Relaxed structures: Li(110) on N-ended Ta2N(0001) (ε-Fe2N structure)

The metal film is strained to fit the substrate, and the learned potential PET-MAD placed it. DFT then relaxed the substrate's upper half and the film's two nearest planes, with the rest of the film rigid.

The strained film alone (44 Li atoms), relaxed in r2SCAN+rVV10:
44
Lattice="0 9.1434 0 -10.5579 0 0 0 0 28.3077" pbc="T T F"
Li -3.569 2.805 15.201
Li -3.518 6.127 15.318
Li -8.7 3.1 15.415
Li -0.94 4.768 15.448
Li -8.939 6.142 15.402
Li -6.237 7.335 15.399
Li -6.124 1.23 15.476
Li -0.804 1.831 15.474
Li -6.043 4.362 15.503
Li -1.045 7.92 15.463
Li -8.811 0.006 15.59
Li -3.597 9.121 17.31
Li -2.591 3.389 17.822
Li -8.319 1.671 17.933
Li -5.49 2.574 17.925
Li -10.245 4.053 17.908
Li -7.514 5.063 17.884
Li -4.639 5.805 17.91
Li -1.693 6.541 17.926
Li -9.452 7.46 17.924
Li -0.647 0.769 17.989
Li -6.555 8.348 17.952
Li -8.96 0.002 20.343
Li -6.081 0.833 20.343
Li -3.201 1.664 20.343
Li -0.322 2.495 20.343
Li -8 3.327 20.343
Li -5.121 4.158 20.343
Li -2.242 4.989 20.343
Li -9.92 5.82 20.343
Li -7.041 6.651 20.343
Li -4.161 7.483 20.343
Li -1.282 8.314 20.343
Li -3.681 0.002 22.799
Li -0.802 0.833 22.799
Li -8.48 1.664 22.799
Li -5.601 2.495 22.799
Li -2.721 3.327 22.799
Li -10.4 4.158 22.799
Li -7.521 4.989 22.799
Li -4.641 5.82 22.799
Li -1.762 6.651 22.799
Li -9.44 7.483 22.799
Li -6.561 8.314 22.799

The substrate's slab alone (24 N and 48 Ta atoms), relaxed in r2SCAN+rVV10:
72
Lattice="0 9.1434 0 -10.5579 0 0 0 0 28.3077" pbc="T T F"
Ta -8.715 -0.001 5.504
Ta -3.436 -0.001 5.504
Ta -6.197 1.595 5.501
Ta -0.919 1.595 5.501
Ta -8.836 2.978 5.5
Ta -3.557 2.978 5.5
Ta -6.075 4.571 5.504
Ta -0.796 4.571 5.504
Ta -8.837 6.167 5.501
Ta -3.558 6.167 5.501
Ta -6.196 7.549 5.5
Ta -0.917 7.549 5.5
N -5.278 0 6.625
N 0.001 0 6.625
N -7.918 4.572 6.625
N -2.639 4.572 6.625
Ta -7.027 0 7.868
Ta -1.748 0 7.868
Ta -9.684 1.514 7.87
Ta -4.405 1.514 7.87
Ta -7.045 3.058 7.87
Ta -1.766 3.058 7.87
Ta -9.666 4.572 7.868
Ta -4.387 4.572 7.868
Ta -7.045 6.085 7.87
Ta -1.766 6.085 7.87
Ta -9.684 7.63 7.87
Ta -4.405 7.63 7.87
N -7.918 1.524 9.115
N -2.639 1.524 9.115
N -5.279 3.048 9.115
N 0 3.048 9.115
N -5.279 6.096 9.115
N 0 6.096 9.115
N -7.918 7.62 9.115
N -2.639 7.62 9.115
Ta -8.789 0 10.378
Ta -3.51 0 10.378
Ta -6.164 1.532 10.377
Ta -0.885 1.532 10.377
Ta -8.804 3.04 10.377
Ta -3.525 3.04 10.377
Ta -6.149 4.572 10.378
Ta -0.87 4.572 10.378
Ta -8.804 6.104 10.377
Ta -3.525 6.104 10.377
Ta -6.164 7.612 10.377
Ta -0.885 7.612 10.377
N -5.279 0 11.552
N 0 0 11.552
N -7.919 4.572 11.552
N -2.64 4.572 11.552
Ta -7.085 0 12.804
Ta -1.806 0 12.804
Ta -9.656 1.563 12.803
Ta -4.377 1.563 12.803
Ta -7.016 3.008 12.804
Ta -1.737 3.008 12.804
Ta -9.724 4.572 12.804
Ta -4.445 4.572 12.804
Ta -7.016 6.134 12.803
Ta -1.737 6.134 12.803
Ta -9.655 7.58 12.804
Ta -4.377 7.58 12.804
N -7.919 1.524 13.729
N -2.64 1.524 13.729
N -5.279 3.048 13.728
N 0 3.048 13.728
N -5.28 6.096 13.729
N -0.001 6.096 13.729
N -7.919 7.62 13.728
N -2.64 7.62 13.728

The strained film alone (44 Li atoms), relaxed in r2SCAN+rVV10:
44
Lattice="0 9.1434 0 -10.5579 0 0 0 0 28.3077" pbc="T T F"
Li -9.06 0.032 16.017
Li -6.181 0.863 16.017
Li -3.302 1.694 16.017
Li -0.422 2.525 16.017
Li -8.101 3.356 16.017
Li -5.221 4.188 16.017
Li -2.342 5.019 16.017
Li -10.02 5.85 16.017
Li -7.141 6.681 16.017
Li -4.261 7.513 16.017
Li -1.382 8.344 16.017
Li -3.773 0.024 18.403
Li -0.893 0.856 18.403
Li -8.572 1.687 18.403
Li -5.692 2.518 18.403
Li -2.813 3.349 18.403
Li -10.491 4.181 18.403
Li -7.612 5.012 18.403
Li -4.733 5.843 18.403
Li -1.853 6.674 18.403
Li -9.532 7.505 18.403
Li -6.652 8.337 18.403
Li -9.053 0.022 20.853
Li -6.174 0.853 20.853
Li -3.294 1.684 20.853
Li -0.415 2.516 20.853
Li -8.093 3.347 20.853
Li -5.214 4.178 20.853
Li -2.334 5.009 20.853
Li -10.013 5.84 20.853
Li -7.133 6.672 20.853
Li -4.254 7.503 20.853
Li -1.375 8.334 20.853
Li -3.774 0.022 23.31
Li -0.895 0.853 23.31
Li -8.573 1.684 23.31
Li -5.694 2.515 23.31
Li -2.814 3.347 23.31
Li -10.493 4.178 23.31
Li -7.613 5.009 23.31
Li -4.734 5.84 23.31
Li -1.855 6.671 23.31
Li -9.533 7.503 23.31
Li -6.654 8.334 23.31
